Relaxed surfaces of Pt3GeBi5 (P31m)

Miller indices refer to the conventional cell with roughly a = 6.7 Å, c = 6.0 Å. A slab's termination, or an adsorbate's site, needn't be the most stable one. Unless it was free, the lattice is the bulk crystal's, which may come from another functional.

A (0001) slab (10 Bi, 2 Ge and 6 Pt atoms), relaxed in RPBE with the first 6 atoms held:
18
Lattice="6.5641 0 0 -3.282 5.6847 0 0 0 24.0672" pbc="T T F"
Bi 2.489 0 10.879
Bi -1.245 2.156 10.879
Bi 2.037 3.529 10.879
Ge 0 0 13.188
Bi 3.282 1.895 13.77
Bi 0 3.79 13.77
Ge 0 0 7.195
Bi 3.282 1.895 7.728
Bi 0 3.79 7.728
Pt 4.859 0 9.081
Pt 0.852 1.476 9.081
Pt -2.43 4.208 9.081
Pt 4.879 0 15.115
Pt 0.843 1.46 15.115
Pt -2.439 4.225 15.115
Bi 2.569 0 16.867
Bi -1.284 2.224 16.867
Bi 1.998 3.46 16.867

A (0001) slab (10 Bi, 2 Ge and 6 Pt atoms), relaxed in RPBE with the first 10 atoms held:
18
Lattice="6.5641 0 0 -3.282 5.6847 0 0 0 24.0672" pbc="T T F"
Ge 0 0 5.945
Bi 3.282 1.895 6.478
Bi 0 3.79 6.478
Pt 4.859 0 7.831
Pt 0.852 1.476 7.831
Pt -2.43 4.208 7.831
Bi 2.489 0 9.629
Bi -1.245 2.156 9.629
Bi 2.037 3.529 9.629
Ge 0 0 11.938
Bi 3.282 1.895 12.648
Bi 0 3.79 12.648
Pt 4.898 0 13.934
Pt 0.833 1.443 13.934
Pt -2.449 4.242 13.934
Bi 2.583 0 15.694
Bi -1.292 2.237 15.694
Bi 1.99 3.448 15.694

A (0001) slab with O added as an adsorbate (10 Bi, 2 Ge, 1 O and 6 Pt atoms), relaxed in RPBE with the first 12 atoms held:
19
Lattice="6.5641 0 0 -3.282 5.6847 0 0 0 24.0672" pbc="T T F"
Bi 2.569 0 5.95
Bi -1.284 2.224 5.95
Bi 1.998 3.46 5.95
Pt 4.879 0 7.702
Pt 0.843 1.46 7.702
Pt -2.439 4.225 7.702
Bi 3.282 1.895 9.048
Bi 0 3.79 9.048
Ge 0 0 9.629
Bi 2.489 0 11.938
Bi -1.245 2.156 11.938
Bi 2.037 3.529 11.938
Pt 4.82 0 13.741
Pt 0.872 1.51 13.741
Pt -2.41 4.174 13.741
Bi 3.282 1.893 15.101
Bi 0.001 3.789 15.101
Ge -3.281 5.683 15.549
O -3.278 5.678 17.219

A (0001) slab with O added as an adsorbate (10 Bi, 2 Ge, 1 O and 6 Pt atoms), relaxed in RPBE with the first 10 atoms held:
19
Lattice="6.5641 0 0 -3.282 5.6847 0 0 0 24.0672" pbc="T T F"
Ge 0 0 5.945
Bi 3.282 1.895 6.478
Bi 0 3.79 6.478
Pt 4.859 0 7.831
Pt 0.852 1.476 7.831
Pt -2.43 4.208 7.831
Bi 2.489 0 9.629
Bi -1.245 2.156 9.629
Bi 2.037 3.529 9.629
Ge 0 0 11.938
Bi 0 3.79 12.621
Bi 3.282 1.895 12.71
Pt 0.747 1.477 13.956
Pt -2.377 4.3 13.956
Pt 1.63 5.593 13.956
Bi -1.302 2.271 15.748
Bi 1.966 3.422 15.748
Bi -0.665 5.676 15.748
O 0 3.79 16.898

A (0001) slab with OH added as an adsorbate (10 Bi, 2 Ge, 1 H, 1 O and 6 Pt atoms), relaxed in RPBE with the first 12 atoms held:
20
Lattice="6.5641 0 0 -3.282 5.6847 0 0 0 24.0672" pbc="T T F"
Bi 2.569 0 5.95
Bi -1.284 2.224 5.95
Bi 1.998 3.46 5.95
Pt 4.879 0 7.702
Pt 0.843 1.46 7.702
Pt -2.439 4.225 7.702
Bi 3.282 1.895 9.048
Bi 0 3.79 9.048
Ge 0 0 9.629
Bi 2.489 0 11.938
Bi -1.245 2.156 11.938
Bi 2.037 3.529 11.938
Pt 4.75 0 13.772
Pt 0.907 1.571 13.772
Pt -2.375 4.114 13.775
Bi 3.283 1.896 15.209
Bi -0.002 3.79 15.209
Ge -3.276 5.674 15.41
O -3.191 5.528 17.234
H -0.346 0.599 17.664

A (0001) slab (15 Bi, 3 Ge and 9 Pt atoms), relaxed in r2SCAN+rVV10 with the first 9 atoms held:
27
Lattice="6.5641 0 0 -3.282 5.6847 0 0 0 29.9282" pbc="T T F"
Ge 0 0 13.188
Bi 3.282 1.895 13.722
Bi 0 3.79 13.722
Pt 4.852 0 15.007
Pt 0.856 1.483 15.007
Pt -2.426 4.202 15.007
Bi 2.467 0 16.74
Bi -1.234 2.137 16.74
Bi 2.048 3.548 16.74
Ge 0 0 7.266
Bi 3.282 1.895 7.78
Bi 0 3.79 7.78
Pt 4.848 0 9.086
Pt 0.858 1.486 9.086
Pt -2.424 4.198 9.086
Bi 2.477 0 10.79
Bi -1.238 2.145 10.79
Bi 2.044 3.54 10.79
Ge 0 0 19.118
Bi 3.282 1.895 19.715
Bi 0 3.79 19.715
Pt 4.872 0 20.976
Pt 0.846 1.465 20.976
Pt -2.436 4.22 20.976
Bi 2.549 0 22.674
Bi -1.274 2.207 22.674
Bi 2.008 3.477 22.674
